Relaxed structures: R-3m PdCoO2(0001) on Fd-3m LaRu2(110)

12 cells of PdCoO2(0001) on 2 of LaRu2(110), with [1-210] along [1-10]; the film is strained by +4.6% and −3.9% in the plane and +0.1% along its normal. The learned potential PET-MAD placed the film on the substrate, for up to three pairs of terminations. DFT then relaxed up to 6 Å on each side of the interface, with the rest of the substrate held and the rest of the film rigid, and the same atoms of each slab alone.

The interface (24 Co, 20 La, 48 O, 24 Pd and 40 Ru atoms), relaxed in r2SCAN+rVV10:
156
Lattice="5.4147 0 0 0 15.315 0 0 0 38.4" pbc="T T F"
Ru 2.753 6.224 7.082
Ru 2.753 13.881 7.082
La 0.033 7.412 7.727
La 0.033 15.07 7.727
La 2.73 2.182 7.82
La 2.73 9.84 7.82
Ru 1.258 4.625 8.164
Ru 4.229 4.617 8.175
Ru 1.258 12.283 8.164
Ru 4.229 12.274 8.175
Ru 2.741 6.8 9.409
Ru 2.741 14.458 9.409
Ru 0.027 2.735 9.503
Ru 0.027 10.392 9.503
Ru 1.365 0.887 10.617
Ru 4.094 0.9 10.607
Ru 1.365 8.544 10.617
Ru 4.094 8.557 10.607
La 2.729 3.801 10.822
La 0.021 5.79 10.793
La 2.729 11.458 10.822
La 0.021 13.447 10.793
Ru 0.013 2.885 12.108
Ru 0.013 10.543 12.108
Ru 2.711 6.721 12.171
Ru 2.711 14.378 12.171
La 0 0 13.45
La 2.707 1.914 13.45
Ru 1.354 4.786 13.45
Ru 4.061 4.786 13.45
La 0 7.657 13.45
La 2.707 9.572 13.45
Ru 1.354 12.443 13.45
Ru 4.061 12.443 13.45
Ru 5.381 2.878 14.778
Ru 2.704 6.601 14.753
Ru 5.408 10.534 14.776
Ru 2.683 14.259 14.754
Ru 4.067 0.941 16.241
Ru 1.174 0.964 16.195
La 0.007 5.625 16.216
Ru 1.305 8.602 16.243
Ru 4.199 8.622 16.197
La 5.357 13.282 16.218
La 2.645 3.739 16.272
La 2.712 11.398 16.269
Ru 2.842 6.88 17.199
Ru 2.512 14.532 17.203
Ru 5.182 2.742 17.54
Ru 0.165 10.4 17.542
Ru 1.432 4.489 19.107
La 0.381 7.352 19.147
Ru 3.911 12.154 19.106
La 4.963 15.011 19.148
La 2.259 1.809 19.175
La 3.084 9.469 19.175
Ru 4.473 4.044 19.344
Ru 0.867 11.703 19.345
Ru 3.238 6.136 19.389
Ru 2.101 13.794 19.392
Pd 0.689 3.165 21.403
Pd 4.65 10.821 21.402
Pd 2.04 0.22 21.471
Pd 4.731 0.758 21.463
Pd 3.418 3.137 21.492
Pd 4.734 5.601 21.516
Pd 3.299 7.879 21.47
Pd 0.608 8.413 21.462
Pd 1.921 10.793 21.492
Pd 0.604 13.257 21.517
Pd 1.981 5.532 21.551
Pd 3.357 13.187 21.552
O 1.99 0.486 23.603
O 4.7 0.464 23.626
O 0.636 3.013 23.575
O 3.334 3.015 23.602
O 1.986 5.585 23.62
O 4.704 5.592 23.618
O 0.635 8.121 23.627
O 3.345 8.144 23.603
O 2.002 10.672 23.602
O 4.7 10.67 23.575
O 0.631 13.249 23.618
O 3.349 13.242 23.62
Co 1.986 2.14 24.555
Co 4.697 2.133 24.556
Co 0.635 4.69 24.559
Co 3.344 4.692 24.562
Co 1.991 7.252 24.571
Co 4.698 7.251 24.573
Co 0.639 9.791 24.556
Co 3.35 9.797 24.556
Co 1.992 12.35 24.562
Co 4.7 12.347 24.559
Co 0.637 14.909 24.573
Co 3.344 14.91 24.572
O 0.637 1.258 25.523
O 3.34 1.259 25.524
O 1.989 3.805 25.517
O 4.697 3.804 25.515
O 0.637 6.356 25.527
O 3.344 6.356 25.526
O 1.996 8.917 25.524
O 4.699 8.915 25.523
O 0.638 11.461 25.515
O 3.346 11.463 25.517
O 1.991 14.014 25.526
O 4.699 14.013 25.527
Pd 0.637 1.269 27.514
Pd 3.344 1.269 27.514
Pd 1.99 3.822 27.514
Pd 4.698 3.822 27.514
Pd 0.637 6.374 27.514
Pd 3.344 6.374 27.514
Pd 1.99 8.927 27.514
Pd 4.698 8.927 27.514
Pd 0.637 11.479 27.514
Pd 3.344 11.479 27.514
Pd 1.99 14.032 27.514
Pd 4.698 14.032 27.514
O 0.636 1.288 29.481
O 3.343 1.288 29.481
O 1.99 3.84 29.481
O 4.697 3.84 29.481
O 0.636 6.393 29.481
O 3.343 6.393 29.481
O 1.99 8.945 29.481
O 4.697 8.945 29.481
O 0.636 11.498 29.481
O 3.343 11.498 29.481
O 1.99 14.05 29.481
O 4.697 14.05 29.481
Co 1.989 0.398 30.468
Co 4.697 0.398 30.468
Co 0.636 2.951 30.468
Co 3.343 2.951 30.468
Co 1.989 5.503 30.468
Co 4.697 5.503 30.468
Co 0.636 8.056 30.468
Co 3.343 8.056 30.468
Co 1.989 10.608 30.468
Co 4.697 10.608 30.468
Co 0.636 13.161 30.468
Co 3.343 13.161 30.468
O 1.989 2.08 31.338
O 4.696 2.08 31.338
O 0.635 4.633 31.338
O 3.343 4.633 31.338
O 1.989 7.185 31.338
O 4.696 7.185 31.338
O 0.635 9.738 31.338
O 3.343 9.738 31.338
O 1.989 12.29 31.338
O 4.696 12.29 31.338
O 0.635 14.843 31.338
O 3.343 14.843 31.338

The strained slab of R-3m PdCoO2(0001) alone (24 Co, 48 O and 24 Pd atoms), relaxed in r2SCAN+rVV10:
96
Lattice="5.4147 0 0 0 15.315 0 0 0 23.04" pbc="T T F"
Pd 1.989 0.384 6.629
Pd 4.697 0.384 6.629
Pd 0.635 2.936 6.629
Pd 3.343 2.936 6.628
Pd 1.989 5.489 6.629
Pd 4.697 5.489 6.629
Pd 0.636 8.041 6.629
Pd 3.343 8.041 6.629
Pd 1.989 10.594 6.629
Pd 4.697 10.594 6.629
Pd 0.636 13.146 6.629
Pd 3.343 13.146 6.629
O 1.987 0.436 8.666
O 4.694 0.436 8.666
O 0.633 2.989 8.666
O 3.34 2.989 8.666
O 1.987 5.542 8.667
O 4.694 5.542 8.667
O 0.633 8.094 8.667
O 3.34 8.094 8.667
O 1.987 10.646 8.666
O 4.694 10.646 8.666
O 0.633 13.199 8.667
O 3.341 13.199 8.667
Co 1.987 2.104 9.623
Co 4.694 2.104 9.623
Co 0.633 4.656 9.623
Co 3.34 4.656 9.623
Co 1.987 7.209 9.624
Co 4.694 7.209 9.624
Co 0.633 9.761 9.623
Co 3.34 9.761 9.623
Co 1.987 12.313 9.623
Co 4.694 12.313 9.623
Co 0.633 14.866 9.623
Co 3.34 14.866 9.623
O 0.633 1.218 10.584
O 3.34 1.218 10.584
O 1.987 3.77 10.584
O 4.694 3.77 10.584
O 0.633 6.322 10.584
O 3.34 6.322 10.584
O 1.987 8.875 10.584
O 4.694 8.875 10.584
O 0.633 11.428 10.584
O 3.34 11.428 10.584
O 1.987 13.98 10.584
O 4.694 13.98 10.584
Pd 0.632 1.228 12.583
Pd 3.339 1.228 12.583
Pd 1.985 3.78 12.583
Pd 4.693 3.78 12.583
Pd 0.632 6.332 12.583
Pd 3.339 6.332 12.583
Pd 1.985 8.885 12.583
Pd 4.693 8.885 12.583
Pd 0.632 11.438 12.583
Pd 3.339 11.438 12.583
Pd 1.985 13.99 12.583
Pd 4.693 13.99 12.583
O 0.631 1.246 14.55
O 3.338 1.246 14.55
O 1.985 3.798 14.55
O 4.692 3.798 14.55
O 0.631 6.351 14.55
O 3.338 6.351 14.55
O 1.985 8.903 14.55
O 4.692 8.903 14.55
O 0.631 11.456 14.55
O 3.338 11.456 14.55
O 1.985 14.008 14.55
O 4.692 14.008 14.55
Co 1.984 0.356 15.537
Co 4.692 0.356 15.537
Co 0.631 2.909 15.537
Co 3.338 2.909 15.537
Co 1.984 5.461 15.537
Co 4.692 5.461 15.537
Co 0.631 8.014 15.537
Co 3.338 8.014 15.537
Co 1.984 10.566 15.537
Co 4.692 10.566 15.537
Co 0.631 13.119 15.537
Co 3.338 13.119 15.537
O 1.984 2.038 16.407
O 4.691 2.038 16.407
O 0.63 4.591 16.407
O 3.338 4.591 16.407
O 1.984 7.143 16.407
O 4.691 7.143 16.407
O 0.63 9.696 16.407
O 3.338 9.696 16.407
O 1.984 12.248 16.407
O 4.691 12.248 16.407
O 0.63 14.801 16.407
O 3.338 14.801 16.407

The interface (24 Co, 20 La, 48 O, 24 Pd and 40 Ru atoms), relaxed in r2SCAN+rVV10:
156
Lattice="5.4147 0 0 0 15.315 0 0 0 38.4" pbc="T T F"
La 2.767 3.383 7.337
La 0.032 6.192 7.335
La 2.767 11.04 7.337
La 0.032 13.85 7.335
Ru 1.401 0.952 7.755
Ru 4.115 0.988 7.755
Ru 1.401 8.609 7.755
Ru 4.115 8.645 7.755
Ru 0.055 2.861 8.926
Ru 2.745 6.731 8.906
Ru 0.055 10.518 8.926
Ru 2.745 14.388 8.906
Ru 1.397 4.795 9.999
Ru 4.087 4.782 10.018
Ru 4.087 12.44 10.018
Ru 1.397 12.452 9.999
La 2.738 1.959 10.343
La 0.032 7.612 10.338
La 2.738 9.617 10.343
La 0.032 15.269 10.338
Ru 0.005 2.924 11.569
Ru 2.728 6.646 11.571
Ru 0.005 10.582 11.569
Ru 2.728 14.304 11.571
Ru 1.354 0.957 12.9
Ru 4.061 0.957 12.9
La 2.707 3.829 12.9
La 0 5.743 12.9
Ru 1.354 8.615 12.9
Ru 4.061 8.615 12.9
La 2.707 11.486 12.9
La 0 13.401 12.9
Ru 0 2.872 14.253
Ru 2.707 6.7 14.253
Ru 0 10.529 14.253
Ru 2.707 14.358 14.253
La 2.666 1.906 15.639
La 5.378 7.654 15.637
La 2.734 9.599 15.636
La 0.021 15.278 15.633
Ru 1.297 4.772 15.659
Ru 3.989 4.79 15.658
Ru 1.405 12.442 15.701
Ru 4.103 12.441 15.704
Ru 5.248 3.014 16.87
Ru 2.544 6.561 16.876
Ru 0.108 10.655 16.879
Ru 2.812 14.233 16.887
Ru 4.2 0.895 18.372
Ru 1.474 8.662 18.367
La 2.437 3.622 18.618
La 5.143 5.948 18.624
La 2.914 11.367 18.667
La 0.208 13.509 18.667
Ru 1.254 0.973 18.994
Ru 3.957 8.599 18.994
Ru 5.089 3.083 19.207
Ru 2.385 6.495 19.215
Ru 0.23 10.522 19.224
Ru 2.934 14.377 19.23
Pd 3.431 2.231 21.155
Pd 4.706 4.645 21.238
Pd 1.997 4.929 21.233
Pd 0.726 7.352 21.161
Pd 1.849 9.776 21.165
Pd 0.527 12.179 21.218
Pd 3.235 12.714 21.211
Pd 4.554 15.119 21.171
Pd 0.741 2.225 21.314
Pd 3.453 7.363 21.315
Pd 4.51 9.827 21.324
Pd 1.799 15.076 21.325
O 3.297 2.243 23.336
O 0.584 7.34 23.337
O 1.945 9.893 23.327
O 3.296 12.44 23.347
O 0.586 12.465 23.349
O 4.658 15.004 23.328
O 0.595 2.257 23.374
O 1.945 4.779 23.366
O 4.656 4.809 23.368
O 3.312 7.33 23.374
O 4.647 9.906 23.375
O 1.932 14.997 23.375
Co 1.948 1.362 24.32
Co 4.648 1.357 24.302
Co 0.591 3.913 24.326
Co 3.3 3.909 24.312
Co 1.943 6.454 24.311
Co 4.658 6.46 24.32
Co 0.595 9.012 24.302
Co 3.293 9.016 24.317
Co 1.942 11.568 24.301
Co 4.65 11.572 24.315
Co 0.585 14.116 24.311
Co 3.299 14.113 24.303
O 0.586 0.473 25.272
O 3.302 0.467 25.265
O 1.95 3.022 25.275
O 4.649 3.017 25.274
O 0.597 5.578 25.277
O 3.298 5.575 25.277
O 1.94 8.125 25.267
O 4.656 8.134 25.273
O 0.594 10.679 25.268
O 3.291 10.681 25.269
O 1.944 13.231 25.269
O 4.646 13.234 25.269
Pd 0.59 0.486 27.264
Pd 3.298 0.486 27.264
Pd 1.944 3.038 27.264
Pd 4.651 3.038 27.264
Pd 0.59 5.591 27.264
Pd 3.298 5.591 27.264
Pd 1.944 8.143 27.264
Pd 4.651 8.143 27.264
Pd 0.59 10.696 27.264
Pd 3.298 10.696 27.264
Pd 1.944 13.248 27.264
Pd 4.651 13.248 27.264
O 0.59 0.504 29.231
O 3.297 0.504 29.231
O 1.943 3.057 29.231
O 4.651 3.057 29.231
O 0.59 5.609 29.231
O 3.297 5.609 29.231
O 1.943 8.162 29.231
O 4.651 8.162 29.231
O 0.59 10.714 29.231
O 3.297 10.714 29.231
O 1.943 13.267 29.231
O 4.651 13.267 29.231
Co 0.589 2.167 30.218
Co 3.296 2.167 30.218
Co 1.943 4.72 30.218
Co 4.65 4.72 30.218
Co 0.589 7.272 30.218
Co 3.296 7.272 30.218
Co 1.943 9.825 30.218
Co 4.65 9.825 30.218
Co 0.589 12.377 30.218
Co 3.296 12.377 30.218
Co 1.943 14.93 30.218
Co 4.65 14.93 30.218
O 1.943 1.297 31.088
O 4.65 1.297 31.088
O 0.589 3.849 31.088
O 3.296 3.849 31.088
O 1.943 6.402 31.088
O 4.65 6.402 31.088
O 0.589 8.954 31.088
O 3.296 8.954 31.088
O 1.943 11.507 31.088
O 4.65 11.507 31.088
O 0.589 14.059 31.088
O 3.296 14.059 31.088

The interface (24 Co, 20 La, 48 O, 24 Pd and 40 Ru atoms), relaxed in r2SCAN+rVV10:
156
Lattice="5.4147 0 0 0 15.315 0 0 0 38.4" pbc="T T F"
La 2.767 3.383 7.352
La 0.032 6.192 7.35
La 2.767 11.04 7.352
La 0.032 13.85 7.35
Ru 1.401 0.952 7.77
Ru 4.115 0.988 7.771
Ru 1.401 8.609 7.77
Ru 4.115 8.645 7.771
Ru 0.055 2.861 8.941
Ru 2.745 6.731 8.921
Ru 0.055 10.518 8.941
Ru 2.745 14.388 8.921
Ru 1.397 4.795 10.014
Ru 4.087 4.782 10.033
Ru 4.087 12.44 10.033
Ru 1.397 12.452 10.014
La 2.738 1.959 10.358
La 0.032 7.612 10.354
La 2.738 9.617 10.358
La 0.032 15.269 10.354
Ru 0.005 2.924 11.584
Ru 2.728 6.646 11.586
Ru 0.005 10.582 11.584
Ru 2.728 14.304 11.586
Ru 1.354 0.957 12.915
Ru 4.061 0.957 12.915
La 2.707 3.829 12.915
La 0 5.743 12.915
Ru 1.354 8.615 12.915
Ru 4.061 8.615 12.915
La 2.707 11.486 12.915
La 0 13.401 12.915
Ru 0 2.872 14.268
Ru 2.707 6.7 14.268
Ru 0 10.529 14.268
Ru 2.707 14.358 14.268
La 2.704 1.989 15.569
La 5.413 7.576 15.559
La 2.702 9.679 15.589
La 5.412 15.223 15.592
Ru 1.356 4.795 15.838
Ru 4.057 4.793 15.838
Ru 4.061 12.448 15.821
Ru 1.354 12.455 15.819
Ru 5.413 3.193 16.935
Ru 2.707 6.397 16.952
Ru 5.411 10.889 17.066
Ru 2.706 14.013 17.066
Ru 1.282 8.615 17.949
Ru 4.133 8.613 17.94
Ru 1.415 0.966 17.975
Ru 3.997 0.966 17.974
La 2.706 3.635 19.141
La 0 5.989 19.224
La 2.707 11.15 19.207
La 5.413 13.743 19.161
Ru 5.412 2.301 19.261
Ru 2.709 7.325 19.268
Ru 0 10.172 19.385
Ru 2.706 14.719 19.403
O 1.353 4.837 21.128
O 4.059 4.837 21.128
O 1.328 10.018 21.148
O 4.083 10.018 21.148
O 2.705 2.318 21.186
O 5.414 2.316 21.222
O 2.706 7.373 21.227
O 5.413 7.377 21.196
O 2.706 12.521 21.208
O 5.413 12.497 21.213
O 1.377 15.014 21.162
O 4.035 15.014 21.162
Co 1.361 1.4 22.17
Co 4.05 1.4 22.169
Co 2.706 3.954 22.192
Co 5.413 3.959 22.18
Co 1.35 6.502 22.194
Co 4.062 6.502 22.194
Co 2.706 9.07 22.157
Co 5.413 9.063 22.179
Co 1.348 11.625 22.212
Co 4.064 11.624 22.212
Co 2.706 14.16 22.225
Co 5.413 14.157 22.207
O 2.706 0.523 23.132
O 5.412 0.522 23.12
O 1.352 3.074 23.135
O 4.06 3.074 23.135
O 2.706 5.619 23.14
O 5.413 5.616 23.133
O 1.353 8.187 23.124
O 4.059 8.187 23.124
O 2.705 10.721 23.131
O 5.413 10.72 23.147
O 1.349 13.288 23.165
O 4.062 13.288 23.165
Pd 2.706 0.543 25.134
Pd 5.413 0.542 25.129
Pd 1.353 3.091 25.135
Pd 4.059 3.091 25.135
Pd 2.706 5.642 25.137
Pd 5.413 5.639 25.134
Pd 1.352 8.2 25.131
Pd 4.059 8.2 25.131
Pd 2.706 10.743 25.134
Pd 5.413 10.744 25.14
Pd 1.351 13.304 25.148
Pd 4.061 13.304 25.148
O 2.706 0.555 27.125
O 5.413 0.555 27.125
O 1.352 3.108 27.125
O 4.059 3.108 27.125
O 2.706 5.66 27.125
O 5.413 5.66 27.125
O 1.352 8.213 27.125
O 4.059 8.213 27.125
O 2.706 10.765 27.125
O 5.413 10.765 27.125
O 1.352 13.318 27.125
O 4.059 13.318 27.125
Co 2.705 2.219 28.079
Co 5.413 2.219 28.079
Co 1.352 4.771 28.079
Co 4.059 4.771 28.079
Co 2.705 7.324 28.079
Co 5.413 7.324 28.079
Co 1.352 9.876 28.079
Co 4.059 9.876 28.079
Co 2.705 12.429 28.079
Co 5.413 12.429 28.079
Co 1.352 14.981 28.079
Co 4.059 14.981 28.079
O 1.352 1.334 29.017
O 4.059 1.334 29.017
O 2.705 3.887 29.017
O 5.413 3.887 29.017
O 1.352 6.439 29.017
O 4.059 6.439 29.017
O 2.705 8.992 29.017
O 5.413 8.992 29.017
O 1.352 11.544 29.017
O 4.059 11.544 29.017
O 2.705 14.097 29.017
O 5.413 14.097 29.017
Pd 1.364 1.366 31.076
Pd 4.071 1.366 31.076
Pd 0.01 3.919 31.076
Pd 2.718 3.919 31.076
Pd 1.364 6.471 31.076
Pd 4.071 6.471 31.076
Pd 0.01 9.024 31.076
Pd 2.718 9.024 31.076
Pd 1.364 11.576 31.076
Pd 4.071 11.576 31.076
Pd 0.01 14.129 31.076
Pd 2.718 14.129 31.076

The strained slab of R-3m PdCoO2(0001) alone (24 Co, 48 O and 24 Pd atoms), relaxed in r2SCAN+rVV10:
96
Lattice="5.4147 0 0 0 15.315 0 0 0 23.04" pbc="T T F"
O 2.706 2.29 6.617
O 5.413 2.29 6.617
O 1.353 4.842 6.617
O 4.06 4.842 6.616
O 2.706 7.395 6.617
O 5.413 7.395 6.617
O 1.353 9.947 6.617
O 4.06 9.947 6.617
O 2.706 12.5 6.617
O 5.414 12.5 6.617
O 1.352 15.052 6.617
O 4.06 15.053 6.617
Co 1.353 1.417 7.497
Co 4.06 1.417 7.497
Co 2.706 3.97 7.497
Co 5.413 3.97 7.498
Co 1.352 6.522 7.498
Co 4.06 6.522 7.498
Co 2.706 9.074 7.498
Co 5.413 9.074 7.498
Co 1.353 11.627 7.498
Co 4.06 11.627 7.498
Co 2.706 14.18 7.498
Co 5.413 14.18 7.498
O 2.706 0.527 8.483
O 5.413 0.526 8.483
O 1.352 3.079 8.483
O 4.059 3.079 8.483
O 2.706 5.631 8.483
O 5.413 5.631 8.483
O 1.352 8.184 8.483
O 4.06 8.184 8.483
O 2.706 10.736 8.483
O 5.413 10.736 8.483
O 1.352 13.289 8.483
O 4.059 13.289 8.483
Pd 2.705 0.542 10.46
Pd 5.412 0.542 10.46
Pd 1.351 3.095 10.46
Pd 4.059 3.095 10.46
Pd 2.705 5.647 10.46
Pd 5.412 5.647 10.46
Pd 1.351 8.2 10.46
Pd 4.059 8.2 10.46
Pd 2.705 10.752 10.46
Pd 5.412 10.752 10.46
Pd 1.351 13.305 10.46
Pd 4.059 13.305 10.46
O 2.704 0.551 12.459
O 5.411 0.551 12.459
O 1.35 3.104 12.459
O 4.058 3.104 12.459
O 2.704 5.656 12.459
O 5.411 5.656 12.459
O 1.35 8.209 12.459
O 4.058 8.209 12.459
O 2.704 10.761 12.459
O 5.411 10.761 12.459
O 1.35 13.314 12.459
O 4.058 13.314 12.459
Co 2.704 2.215 13.413
Co 5.411 2.215 13.413
Co 1.35 4.767 13.413
Co 4.057 4.767 13.413
Co 2.704 7.32 13.413
Co 5.411 7.32 13.413
Co 1.35 9.872 13.413
Co 4.057 9.872 13.413
Co 2.704 12.425 13.413
Co 5.411 12.425 13.413
Co 1.35 14.977 13.413
Co 4.057 14.977 13.413
O 1.35 1.33 14.351
O 4.057 1.33 14.351
O 2.704 3.883 14.351
O 5.411 3.883 14.351
O 1.35 6.435 14.351
O 4.057 6.435 14.351
O 2.704 8.988 14.351
O 5.411 8.988 14.351
O 1.35 11.54 14.351
O 4.057 11.54 14.351
O 2.704 14.093 14.351
O 5.411 14.093 14.351
Pd 1.362 1.362 16.41
Pd 4.069 1.362 16.41
Pd 0.009 3.915 16.41
Pd 2.716 3.915 16.41
Pd 1.362 6.467 16.41
Pd 4.069 6.467 16.41
Pd 0.009 9.02 16.41
Pd 2.716 9.02 16.41
Pd 1.362 11.572 16.41
Pd 4.069 11.572 16.41
Pd 0.009 14.125 16.41
Pd 2.716 14.125 16.41
